Relaxed crystal structures

K2NaScO3 (Cmme), relaxed in r2SCAN:
{"group": "Cmme", "cell": {"a": 6.497, "b": 11.179, "c": 6.861}, "sites": [["K", "4a", 0.25, 0, 0], ["K", "4g", 0, 0.25, 0.3428], ["Na", "4b", 0.25, 0, 0.5], ["Sc", "4g", 0, 0.25, 0.8301], ["O", "4e", 0.25, 0.25, 0], ["O", "8m", 0, 0.1026, 0.6796]]}

KNaW2O6 (P4/mmm), relaxed in r2SCAN:
{"group": "P4/mmm", "cell": {"a": 3.899, "c": 7.8}, "sites": [["K", "1a", 0, 0, 0], ["Na", "1b", 0, 0, 0.5], ["W", "2h", 0.5, 0.5, 0.2525], ["O", "1c", 0.5, 0.5, 0], ["O", "1d", 0.5, 0.5, 0.5], ["O", "4i", 0, 0.5, 0.255]]}

KNaRu2O6 (P4/mmm), relaxed in r2SCAN:
{"group": "P4/mmm", "cell": {"a": 3.852, "c": 7.693}, "sites": [["K", "1a", 0, 0, 0], ["Na", "1b", 0, 0, 0.5], ["Ru", "2h", 0.5, 0.5, 0.2523], ["O", "1c", 0.5, 0.5, 0], ["O", "1d", 0.5, 0.5, 0.5], ["O", "4i", 0, 0.5, 0.2565]]}

KNaMo2O6 (P4/mmm), relaxed in r2SCAN:
{"group": "P4/mmm", "cell": {"a": 3.891, "c": 7.783}, "sites": [["K", "1a", 0, 0, 0], ["Na", "1b", 0, 0, 0.5], ["Mo", "2h", 0.5, 0.5, 0.2527], ["O", "1c", 0.5, 0.5, 0], ["O", "1d", 0.5, 0.5, 0.5], ["O", "4i", 0, 0.5, 0.2552]]}

KNaVMoO6 (P4/nmm), relaxed in r2SCAN:
{"group": "P4/nmm", "origin": 2, "cell": {"a": 5.373, "c": 7.893}, "sites": [["K", "2a", 0.75, 0.25, 0], ["Na", "2b", 0.75, 0.25, 0.5], ["V", "2c", 0.25, 0.25, 0.2792], ["Mo", "2c", 0.25, 0.25, 0.7606], ["O", "2c", 0.25, 0.25, -0.0097], ["O", "2c", 0.25, 0.25, 0.4978], ["O", "8j", 0.4974, 0.4974, 0.259]]}

KNaTc2O6 (P4/mmm), relaxed in r2SCAN:
{"group": "P4/mmm", "cell": {"a": 3.858, "c": 7.715}, "sites": [["K", "1a", 0, 0, 0], ["Na", "1b", 0, 0, 0.5], ["Tc", "2h", 0.5, 0.5, 0.2526], ["O", "1c", 0.5, 0.5, 0], ["O", "1d", 0.5, 0.5, 0.5], ["O", "4i", 0, 0.5, 0.2556]]}

KNaTc2O6 (Fm-3m), relaxed in r2SCAN:
{"group": "Fm-3m", "cell": {"a": 7.702}, "sites": [["K", "4a", 0, 0, 0], ["Na", "4b", 0.5, 0.5, 0.5], ["Tc", "8c", 0.25, 0.25, 0.25], ["O", "24d", 0, 0.25, 0.25]]}

K2Na2VMo3O12 (Fmmm), relaxed in r2SCAN:
{"group": "Fmmm", "cell": {"a": 10.929, "b": 10.911, "c": 7.714}, "sites": [["K", "8c", 0, 0.25, 0.25], ["Na", "8d", 0.25, 0, 0.25], ["V", "4a", 0, 0, 0], ["Mo", "4b", 0, 0, 0.5], ["Mo", "8e", 0.25, 0.25, 0], ["O", "8i", 0, 0, 0.2494], ["O", "8f", 0.25, 0.25, 0.25], ["O", "16o", 0.1263, 0.1234, 0], ["O", "16o", 0.3738, 0.1237, 0]]}

K2Na2VMo3O12 (P4mm), relaxed in r2SCAN:
{"group": "P4mm", "cell": {"a": 5.454, "c": 7.729}, "sites": [["K", "2c", 0.5, 0, 0], ["Na", "2c", 0.5, 0, 0.4783], ["V", "1a", 0, 0, 0.2546], ["Mo", "1b", 0.5, 0.5, 0.2452], ["Mo", "1a", 0, 0, 0.7456], ["Mo", "1b", 0.5, 0.5, 0.7394], ["O", "1a", 0, 0, -0.0078], ["O", "1a", 0, 0, 0.4926], ["O", "1b", 0.5, 0.5, -0.0062], ["O", "1b", 0.5, 0.5, 0.4951], ["O", "4d", 0.2484, 0.2484, 0.251], ["O", "4d", 0.2504, 0.2504, 0.7393]]}

K2Na2VMo3O12 (P4mm), no spin, relaxed in r2SCAN:
{"group": "P4mm", "cell": {"a": 5.454, "c": 7.729}, "sites": [["K", "2c", 0.5, 0, 0], ["Na", "2c", 0.5, 0, 0.4783], ["V", "1a", 0, 0, 0.2546], ["Mo", "1b", 0.5, 0.5, 0.2452], ["Mo", "1a", 0, 0, 0.7456], ["Mo", "1b", 0.5, 0.5, 0.7394], ["O", "1a", 0, 0, -0.0078], ["O", "1a", 0, 0, 0.4926], ["O", "1b", 0.5, 0.5, -0.0061], ["O", "1b", 0.5, 0.5, 0.4952], ["O", "4d", 0.2484, 0.2484, 0.251], ["O", "4d", 0.2504, 0.2504, 0.7393]]}

KNaMo2O6 (P4/mmm), relaxed in r2SCANh:
{"group": "P4/mmm", "cell": {"a": 3.877, "c": 7.749}, "sites": [["K", "1a", 0, 0, 0], ["Na", "1b", 0, 0, 0.5], ["Mo", "2h", 0.5, 0.5, 0.2527], ["O", "1c", 0.5, 0.5, 0], ["O", "1d", 0.5, 0.5, 0.5], ["O", "4i", 0, 0.5, 0.2551]]}

K2Na2VMo3O12 (P4mm), relaxed in r2SCAN:
{"group": "P4mm", "cell": {"a": 3.863, "c": 15.448}, "sites": [["K", "1a", 0, 0, 0.01], ["Na", "1a", 0, 0, 0.235], ["K", "1a", 0, 0, 0.5014], ["Na", "1a", 0, 0, 0.7566], ["V", "1b", 0.5, 0.5, 0.1308], ["Mo", "1b", 0.5, 0.5, 0.3729], ["Mo", "1b", 0.5, 0.5, 0.6295], ["Mo", "1b", 0.5, 0.5, 0.8808], ["O", "1b", 0.5, 0.5, 0.0024], ["O", "1b", 0.5, 0.5, 0.2524], ["O", "1b", 0.5, 0.5, 0.5025], ["O", "1b", 0.5, 0.5, 0.7541], ["O", "2c", 0.5, 0, 0.1315], ["O", "2c", 0.5, 0, 0.3745], ["O", "2c", 0.5, 0, 0.6307], ["O", "2c", 0.5, 0, 0.8766]]}

K2Na2Nb2VMoO12 (P4mm), no spin, relaxed in r2SCAN:
{"group": "P4mm", "cell": {"a": 3.847, "c": 16.943}, "sites": [["K", "1a", 0, 0, 0.01], ["Na", "1a", 0, 0, 0.2141], ["K", "1a", 0, 0, 0.5009], ["Na", "1a", 0, 0, 0.7458], ["V", "1b", 0.5, 0.5, 0.1169], ["Nb", "1b", 0.5, 0.5, 0.3595], ["Mo", "1b", 0.5, 0.5, 0.6359], ["Nb", "1b", 0.5, 0.5, 0.8745], ["O", "1b", 0.5, 0.5, 0.0179], ["O", "1b", 0.5, 0.5, 0.2544], ["O", "1b", 0.5, 0.5, 0.5329], ["O", "1b", 0.5, 0.5, 0.766], ["O", "2c", 0.5, 0, 0.1314], ["O", "2c", 0.5, 0, 0.3859], ["O", "2c", 0.5, 0, 0.6501], ["O", "2c", 0.5, 0, 0.8909]]}

K2Na2VMo3O12 (Cc), relaxed in r2SCAN:
{"group": "Cc", "cell": {"a": 12.992, "b": 13.61, "c": 7.218, "beta": 111.05}, "sites": [["K", "4a", 0, 0.9988, 0.25], ["K", "4a", 0.498, 0.0072, -0.0208], ["Na", "4a", -0.0004, 0.2614, 0.2183], ["V", "4a", 0.2946, 0.6625, 0.3701], ["Na", "4a", 0.7236, 0.6551, 0.1165], ["Mo", "4a", 0.0109, 0.7243, 0.2313], ["Mo", "4a", 0.2393, 0.8788, 0.1068], ["Mo", "4a", 0.7643, 0.8914, 0.3621], ["O", "4a", 0.4634, 0.7018, 0.5076], ["O", "4a", 0.5384, 0.6993, 0.9416], ["O", "4a", 0.1255, 0.6476, 0.2459], ["O", "4a", 0.9103, 0.6377, 0.2223], ["O", "4a", 0.3289, 0.6637, 0.1044], ["O", "4a", 0.6683, 0.6813, 0.3805], ["O", "4a", 0.1221, 0.4026, 0.2977], ["O", "4a", 0.8765, 0.4012, 0.1307], ["O", "4a", 0.2443, 0.8078, 0.3192], ["O", "4a", 0.7929, 0.8342, 0.1615], ["O", "4a", 0.3216, 0.513, 0.3882], ["O", "4a", 0.6696, 0.4901, 0.1083]]}
